Relaxed structures: Fm-3m Co2FeAl(111) on Pnma YCuS2(001)

4 cells of Co2FeAl(111) on 1 of YCuS2(001), with [10-1] along [010]; the film is strained by −1.5% and −3.1% in the plane and +2.5% along its normal. The learned potential PET-MAD placed the film on the substrate, for up to three pairs of terminations. DFT then relaxed up to 6 Å on each side of the interface, with the rest of the substrate held and the rest of the film rigid, and the same atoms of each slab alone.

The interface (16 Al, 32 Co, 12 Cu, 16 Fe, 24 S and 12 Y atoms), relaxed in r2SCAN+rVV10:
112
Lattice="3.9301 0 0 0 13.3977 0 0 0 46.08" pbc="T T F"
Cu 2.939 6.168 6.929
S 2.943 3.986 7.226
S 0.977 7.311 7.318
Y 0.978 4.747 8.739
Y 2.943 8.264 9.001
Cu 0.983 0.521 10.067
S 0.977 9.412 10.362
S 2.948 12.848 10.442
S 0.981 2.71 10.51
S 2.945 6.092 10.459
Cu 0.977 7.266 11.253
Y 0.982 11.582 11.986
Y 2.946 1.8 12.074
Cu 2.948 6.092 12.798
S 2.948 10.664 13.518
S 0.983 0.514 13.571
S 2.948 3.965 13.65
S 0.983 7.213 13.597
Cu 2.948 12.78 14.375
Y 2.948 8.492 15.113
Y 0.983 4.905 15.169
Cu 0.983 0.618 15.907
S 0.983 9.433 16.632
S 2.948 6.185 16.686
S 2.948 12.884 16.711
S 0.983 2.734 16.764
Cu 0.983 7.317 17.49
Y 0.983 11.604 18.228
Y 2.948 1.793 18.284
Cu 2.948 6.081 19.022
S 2.948 10.664 19.747
S 0.983 0.514 19.8
S 0.983 7.213 19.826
S 2.948 3.965 19.879
Cu 2.946 12.803 20.548
Y 2.948 8.447 21.342
Y 0.983 4.91 21.432
Cu 0.987 0.693 22.12
S 2.948 6.185 22.924
S 0.982 9.372 22.885
S 2.952 12.876 22.861
S 0.987 2.762 23.122
Cu 0.983 7.219 23.681
Y 0.987 11.598 24.296
Y 2.952 1.639 24.523
S 0.986 6.756 25.996
Cu 2.952 10.282 25.973
S 0.987 0.3 26.055
Co 0.987 9.054 26.61
Co 0.986 2.439 26.747
Co 2.951 5.865 26.702
Co 2.952 12.605 26.663
Fe 0.987 11.33 27.438
Fe 2.951 1.433 27.518
Fe 0.986 4.698 27.522
Fe 2.951 8.105 27.527
Co 2.951 3.643 28.229
Co 0.986 0.225 28.302
Co 0.986 6.944 28.292
Co 2.951 10.312 28.343
Al 0.987 9.186 29.139
Al 2.951 12.547 29.144
Al 0.986 2.494 29.154
Al 2.951 5.846 29.157
Co 2.951 1.377 29.974
Co 0.986 4.733 29.958
Co 2.951 8.083 29.968
Co 0.986 11.427 29.953
Fe 0.986 0.265 30.797
Fe 2.951 3.62 30.791
Fe 0.986 6.97 30.803
Fe 2.951 10.325 30.805
Co 0.986 2.511 31.608
Co 2.951 5.856 31.611
Co 0.986 9.208 31.61
Co 2.951 12.557 31.615
Al 2.951 1.402 32.439
Al 0.987 4.752 32.439
Al 2.951 8.101 32.439
Al 0.987 11.45 32.439
Co 0.987 0.286 33.274
Co 2.951 3.635 33.274
Co 0.987 6.984 33.274
Co 2.951 10.334 33.274
Fe 0.987 2.519 34.109
Fe 2.951 5.868 34.109
Fe 0.987 9.217 34.109
Fe 2.951 12.567 34.109
Co 2.951 1.402 34.944
Co 0.987 4.752 34.944
Co 2.951 8.101 34.944
Co 0.987 11.45 34.944
Al 0.987 0.286 35.779
Al 2.951 3.635 35.779
Al 0.987 6.984 35.779
Al 2.951 10.334 35.779
Co 0.987 2.519 36.615
Co 2.951 5.868 36.615
Co 0.987 9.217 36.615
Co 2.951 12.567 36.615
Fe 2.951 1.402 37.45
Fe 0.987 4.752 37.45
Fe 2.951 8.101 37.45
Fe 0.987 11.45 37.45
Co 0.987 0.286 38.285
Co 2.951 3.635 38.285
Co 0.987 6.984 38.285
Co 2.951 10.334 38.285
Al 0.987 2.519 39.12
Al 2.951 5.868 39.12
Al 0.987 9.217 39.12
Al 2.951 12.567 39.12

The strained slab of Fm-3m Co2FeAl(111) alone (16 Al, 32 Co and 16 Fe atoms), relaxed in r2SCAN+rVV10:
64
Lattice="3.9301 0 0 0 13.3977 0 0 0 25.6" pbc="T T F"
Co 0.988 2.405 6.647
Co 2.953 5.755 6.647
Co 0.988 9.104 6.647
Co 2.953 12.454 6.647
Fe 2.953 1.294 7.511
Fe 0.988 4.644 7.511
Fe 2.953 7.993 7.511
Fe 0.988 11.342 7.511
Co 0.988 0.184 8.168
Co 2.953 3.533 8.168
Co 0.988 6.883 8.168
Co 2.953 10.232 8.168
Al 0.988 2.423 9.078
Al 2.953 5.772 9.078
Al 0.988 9.121 9.078
Al 2.953 12.471 9.078
Co 2.953 1.313 9.911
Co 0.988 4.662 9.911
Co 2.953 8.012 9.911
Co 0.988 11.361 9.911
Fe 0.988 0.202 10.738
Fe 2.953 3.551 10.738
Fe 0.988 6.901 10.738
Fe 2.953 10.25 10.738
Co 0.988 2.439 11.545
Co 2.953 5.789 11.545
Co 0.988 9.138 11.545
Co 2.953 12.488 11.545
Al 2.953 1.332 12.382
Al 0.988 4.681 12.382
Al 2.953 8.03 12.382
Al 0.988 11.38 12.382
Co 0.988 0.215 13.218
Co 2.953 3.564 13.218
Co 0.988 6.914 13.218
Co 2.953 10.263 13.218
Fe 0.988 2.448 14.053
Fe 2.953 5.797 14.053
Fe 0.988 9.147 14.053
Fe 2.953 12.496 14.053
Co 2.953 1.332 14.888
Co 0.988 4.681 14.888
Co 2.953 8.03 14.888
Co 0.988 11.38 14.888
Al 0.988 0.215 15.723
Al 2.953 3.564 15.723
Al 0.988 6.914 15.723
Al 2.953 10.263 15.723
Co 0.988 2.448 16.558
Co 2.953 5.797 16.558
Co 0.988 9.147 16.558
Co 2.953 12.496 16.558
Fe 2.953 1.332 17.394
Fe 0.988 4.681 17.394
Fe 2.953 8.03 17.394
Fe 0.988 11.38 17.394
Co 0.988 0.215 18.229
Co 2.953 3.564 18.229
Co 0.988 6.914 18.229
Co 2.953 10.263 18.229
Al 0.988 2.448 19.064
Al 2.953 5.797 19.064
Al 0.988 9.147 19.064
Al 2.953 12.496 19.064

The interface (16 Al, 32 Co, 12 Cu, 16 Fe, 24 S and 12 Y atoms), relaxed in r2SCAN+rVV10:
112
Lattice="3.9301 0 0 0 13.3977 0 0 0 48" pbc="T T F"
Cu 2.939 6.168 7.126
S 2.943 3.986 7.423
S 0.977 7.311 7.516
Y 0.978 4.747 8.936
Y 2.943 8.264 9.198
Cu 0.983 0.521 10.265
S 0.977 9.412 10.559
S 2.948 12.848 10.639
S 0.981 2.71 10.708
S 2.945 6.092 10.656
Cu 0.977 7.266 11.45
Y 0.982 11.582 12.184
Y 2.946 1.8 12.272
Cu 2.948 6.092 12.995
S 2.948 10.664 13.715
S 0.983 0.514 13.768
S 2.948 3.965 13.847
S 0.983 7.213 13.794
Cu 2.948 12.78 14.572
Y 2.948 8.492 15.31
Y 0.983 4.905 15.367
Cu 0.983 0.618 16.105
S 0.983 9.433 16.83
S 2.948 6.185 16.883
S 2.948 12.884 16.908
S 0.983 2.734 16.962
Cu 0.983 7.317 17.687
Y 0.983 11.604 18.425
Y 2.948 1.793 18.481
Cu 2.948 6.081 19.219
S 2.948 10.664 19.944
S 0.983 0.514 19.997
S 0.983 7.213 20.023
S 2.948 3.965 20.076
Cu 2.948 12.797 20.771
Y 2.948 8.474 21.509
Y 0.983 4.889 21.614
Cu 0.992 0.649 22.347
S 0.983 9.392 23.029
S 2.955 12.866 23.104
S 2.948 6.157 23.17
S 0.991 2.751 23.306
Cu 0.983 7.204 23.541
Y 2.956 1.621 24.698
Y 0.991 11.495 24.672
S 0.991 0.404 26.139
S 2.956 10.502 26.125
Cu 2.957 12.684 26.907
Fe 2.96 10.48 28.443
Fe 0.995 0.476 28.474
Fe 2.961 3.83 28.493
Fe 0.996 7.151 28.498
Co 0.996 2.73 29.209
Co 2.961 6.061 29.237
Co 0.995 9.39 29.245
Co 2.96 12.726 29.292
Al 2.96 1.585 29.984
Al 0.996 4.949 30.023
Al 2.96 8.295 30.033
Al 0.995 11.631 30.046
Co 0.995 0.489 30.867
Co 2.961 3.828 30.853
Co 0.996 7.176 30.868
Co 2.961 10.522 30.869
Fe 0.996 2.719 31.715
Fe 2.961 6.065 31.728
Fe 0.996 9.417 31.724
Fe 2.961 12.765 31.735
Co 2.961 1.609 32.506
Co 0.996 4.954 32.52
Co 2.961 8.298 32.525
Co 0.996 11.655 32.531
Al 0.996 0.497 33.361
Al 2.961 3.839 33.366
Al 0.996 7.192 33.368
Al 2.961 10.539 33.361
Co 0.996 2.732 34.178
Co 2.961 6.082 34.178
Co 0.996 9.431 34.178
Co 2.961 12.78 34.178
Fe 2.961 1.616 35.013
Fe 0.996 4.965 35.013
Fe 2.961 8.315 35.013
Fe 0.996 11.664 35.013
Co 0.996 0.499 35.848
Co 2.961 3.849 35.848
Co 0.996 7.198 35.848
Co 2.961 10.548 35.848
Al 0.996 2.732 36.683
Al 2.961 6.082 36.683
Al 0.996 9.431 36.683
Al 2.961 12.78 36.683
Co 2.961 1.616 37.519
Co 0.996 4.965 37.519
Co 2.961 8.315 37.519
Co 0.996 11.664 37.519
Fe 0.996 0.499 38.354
Fe 2.961 3.849 38.354
Fe 0.996 7.198 38.354
Fe 2.961 10.548 38.354
Co 0.996 2.732 39.189
Co 2.961 6.082 39.189
Co 0.996 9.431 39.189
Co 2.961 12.78 39.189
Al 2.961 1.616 40.024
Al 0.996 4.965 40.024
Al 2.961 8.315 40.024
Al 0.996 11.664 40.024
Co 0.996 0.499 40.859
Co 2.961 3.849 40.859
Co 0.996 7.198 40.859
Co 2.961 10.548 40.859

The strained slab of Fm-3m Co2FeAl(111) alone (16 Al, 32 Co and 16 Fe atoms), relaxed in r2SCAN+rVV10:
64
Lattice="3.9301 0 0 0 13.3977 0 0 0 25.6" pbc="T T F"
Fe 0.998 0.397 6.706
Fe 2.963 3.746 6.706
Fe 0.998 7.095 6.706
Fe 2.963 10.445 6.706
Co 0.998 2.639 7.438
Co 2.963 5.989 7.438
Co 0.998 9.338 7.438
Co 2.963 12.688 7.438
Al 2.963 1.529 8.23
Al 0.998 4.879 8.23
Al 2.963 8.228 8.23
Al 0.998 11.578 8.23
Co 0.998 0.419 9.068
Co 2.963 3.768 9.068
Co 0.998 7.118 9.068
Co 2.963 10.467 9.068
Fe 0.998 2.657 9.928
Fe 2.963 6.006 9.928
Fe 0.998 9.356 9.928
Fe 2.963 12.705 9.928
Co 2.963 1.545 10.724
Co 0.998 4.894 10.724
Co 2.963 8.244 10.724
Co 0.998 11.593 10.724
Al 0.998 0.434 11.568
Al 2.963 3.783 11.568
Al 0.998 7.133 11.568
Al 2.963 10.482 11.568
Co 0.998 2.673 12.382
Co 2.963 6.022 12.382
Co 0.998 9.372 12.382
Co 2.963 12.721 12.382
Fe 2.963 1.556 13.218
Fe 0.998 4.906 13.218
Fe 2.963 8.255 13.218
Fe 0.998 11.605 13.218
Co 0.998 0.44 14.053
Co 2.963 3.789 14.053
Co 0.998 7.139 14.053
Co 2.963 10.488 14.053
Al 0.998 2.673 14.888
Al 2.963 6.022 14.888
Al 0.998 9.372 14.888
Al 2.963 12.721 14.888
Co 2.963 1.556 15.723
Co 0.998 4.906 15.723
Co 2.963 8.255 15.723
Co 0.998 11.605 15.723
Fe 0.998 0.44 16.558
Fe 2.963 3.789 16.558
Fe 0.998 7.139 16.558
Fe 2.963 10.488 16.558
Co 0.998 2.673 17.394
Co 2.963 6.022 17.394
Co 0.998 9.372 17.394
Co 2.963 12.721 17.394
Al 2.963 1.556 18.229
Al 0.998 4.906 18.229
Al 2.963 8.255 18.229
Al 0.998 11.605 18.229
Co 0.998 0.44 19.064
Co 2.963 3.789 19.064
Co 0.998 7.139 19.064
Co 2.963 10.488 19.064

The interface (16 Al, 32 Co, 12 Cu, 16 Fe, 24 S and 12 Y atoms), relaxed in r2SCAN+rVV10:
112
Lattice="3.9301 0 0 0 13.3977 0 0 0 48" pbc="T T F"
Cu 2.939 6.168 7.072
S 2.943 3.986 7.369
S 0.977 7.311 7.462
Y 0.978 4.747 8.883
Y 2.943 8.264 9.145
Cu 0.983 0.521 10.211
S 0.977 9.412 10.505
S 2.945 6.092 10.602
S 2.948 12.848 10.585
S 0.981 2.71 10.654
Cu 0.977 7.266 11.396
Y 0.982 11.582 12.13
Y 2.946 1.8 12.218
Cu 2.948 6.092 12.942
S 0.983 0.514 13.714
S 0.983 7.213 13.74
S 2.948 10.664 13.661
S 2.948 3.965 13.793
Cu 2.948 12.78 14.518
Y 0.983 4.905 15.313
Y 2.948 8.492 15.256
Cu 0.983 0.618 16.051
S 2.948 6.185 16.829
S 0.983 9.433 16.776
S 0.983 2.734 16.908
S 2.948 12.884 16.855
Cu 0.983 7.317 17.633
Y 2.948 1.793 18.427
Y 0.983 11.604 18.371
Cu 2.948 6.081 19.165
S 0.983 0.514 19.944
S 2.948 10.664 19.89
S 2.948 3.965 20.022
S 0.983 7.213 19.969
Cu 2.946 12.781 20.753
Y 0.982 4.904 21.548
Y 2.947 8.501 21.486
Cu 0.981 0.518 22.277
S 0.982 9.443 23.008
S 0.98 2.687 23.113
S 2.947 6.173 23.125
S 2.943 12.77 23.1
Cu 0.983 7.244 23.486
Y 2.945 1.622 24.539
Y 0.975 11.515 24.777
S 0.98 0.555 26.023
S 2.939 10.319 26.099
Cu 2.921 11.927 27.742
Al 2.92 9.543 28.407
Al 0.957 13.339 28.385
Al 2.922 3.021 28.539
Al 0.957 6.393 28.534
Co 0.959 10.921 29.283
Co 2.922 0.751 29.404
Co 0.957 4.143 29.39
Co 2.922 7.466 29.428
Fe 0.957 1.917 30.046
Fe 2.922 5.245 30.008
Fe 0.957 8.639 29.964
Fe 2.923 11.948 30.167
Co 2.922 9.709 30.91
Co 0.957 13.08 30.947
Co 2.922 3.011 30.963
Co 0.957 6.375 30.957
Al 2.922 0.786 31.802
Al 0.957 4.138 31.777
Al 2.922 7.477 31.789
Al 0.957 10.818 31.75
Co 0.957 1.9 32.596
Co 2.922 5.24 32.593
Co 0.957 8.592 32.581
Co 2.922 11.931 32.598
Fe 2.922 3.008 33.412
Fe 0.957 6.355 33.404
Fe 2.922 9.697 33.4
Fe 0.957 13.055 33.411
Co 2.922 0.767 34.229
Co 0.957 4.116 34.229
Co 2.922 7.466 34.229
Co 0.957 10.815 34.229
Al 0.957 1.883 35.064
Al 2.922 5.233 35.064
Al 0.957 8.582 35.064
Al 2.922 11.932 35.064
Co 2.922 3 35.9
Co 0.957 6.349 35.9
Co 2.922 9.699 35.9
Co 0.957 13.048 35.9
Fe 2.922 0.767 36.735
Fe 0.957 4.116 36.735
Fe 2.922 7.466 36.735
Fe 0.957 10.815 36.735
Co 0.957 1.883 37.57
Co 2.922 5.233 37.57
Co 0.957 8.582 37.57
Co 2.922 11.932 37.57
Al 2.922 3 38.405
Al 0.957 6.349 38.405
Al 2.922 9.699 38.405
Al 0.957 13.048 38.405
Co 2.922 0.767 39.24
Co 0.957 4.116 39.24
Co 2.922 7.466 39.24
Co 0.957 10.815 39.24
Fe 0.957 1.883 40.076
Fe 2.922 5.233 40.076
Fe 0.957 8.582 40.076
Fe 2.922 11.932 40.076
Co 2.922 3 40.911
Co 0.957 6.349 40.911
Co 2.922 9.699 40.911
Co 0.957 13.048 40.911

The strained slab of Fm-3m Co2FeAl(111) alone (16 Al, 32 Co and 16 Fe atoms), relaxed in r2SCAN+rVV10:
64
Lattice="3.9301 0 0 0 13.3977 0 0 0 25.6" pbc="T T F"
Al 0.955 0.173 6.693
Al 2.92 3.522 6.693
Al 0.955 6.872 6.693
Al 2.92 10.221 6.693
Co 2.92 1.278 7.554
Co 0.955 4.628 7.554
Co 2.92 7.977 7.554
Co 0.955 11.327 7.554
Fe 0.955 2.387 8.159
Fe 2.92 5.737 8.159
Fe 0.955 9.086 8.159
Fe 2.92 12.435 8.159
Co 0.955 0.147 9.117
Co 2.92 3.496 9.117
Co 0.955 6.846 9.117
Co 2.92 10.195 9.117
Al 2.92 1.256 9.935
Al 0.955 4.605 9.935
Al 2.92 7.955 9.935
Al 0.955 11.304 9.935
Co 0.955 2.368 10.743
Co 2.92 5.717 10.743
Co 0.955 9.067 10.743
Co 2.92 12.416 10.743
Fe 0.955 0.131 11.558
Fe 2.92 3.48 11.558
Fe 0.955 6.829 11.558
Fe 2.92 10.179 11.558
Co 2.92 1.242 12.382
Co 0.955 4.591 12.382
Co 2.92 7.94 12.382
Co 0.955 11.29 12.382
Al 0.955 2.358 13.218
Al 2.92 5.707 13.218
Al 0.955 9.057 13.218
Al 2.92 12.406 13.218
Co 0.955 0.125 14.053
Co 2.92 3.474 14.053
Co 0.955 6.824 14.053
Co 2.92 10.173 14.053
Fe 2.92 1.242 14.888
Fe 0.955 4.591 14.888
Fe 2.92 7.94 14.888
Fe 0.955 11.29 14.888
Co 0.955 2.358 15.723
Co 2.92 5.707 15.723
Co 0.955 9.057 15.723
Co 2.92 12.406 15.723
Al 0.955 0.125 16.558
Al 2.92 3.474 16.558
Al 0.955 6.824 16.558
Al 2.92 10.173 16.558
Co 2.92 1.242 17.394
Co 0.955 4.591 17.394
Co 2.92 7.94 17.394
Co 0.955 11.29 17.394
Fe 0.955 2.358 18.229
Fe 2.92 5.707 18.229
Fe 0.955 9.057 18.229
Fe 2.92 12.406 18.229
Co 0.955 0.125 19.064
Co 2.92 3.474 19.064
Co 0.955 6.824 19.064
Co 2.92 10.173 19.064
